Relaxed structures from a DFT study of gaseous BF; name: boron monofluoride

They can include metastable forms and fragments. An ion may have rearranged or come apart. Learned potentials proposed many of the starting structures.

The neutral form of BF (1 B and 1 F atoms, singlet), relaxed in ωB97X-D3(BJ):
2
pbc="F F F"
B 0.022 0.539 -0.336
F -0.022 -0.539 0.336

The cation of BF (1 B and 1 F atoms, charge +1, doublet), relaxed in ωB97X-D3(BJ):
2
pbc="F F F"
B 0.066 0.513 -0.322
F -0.066 -0.513 0.322
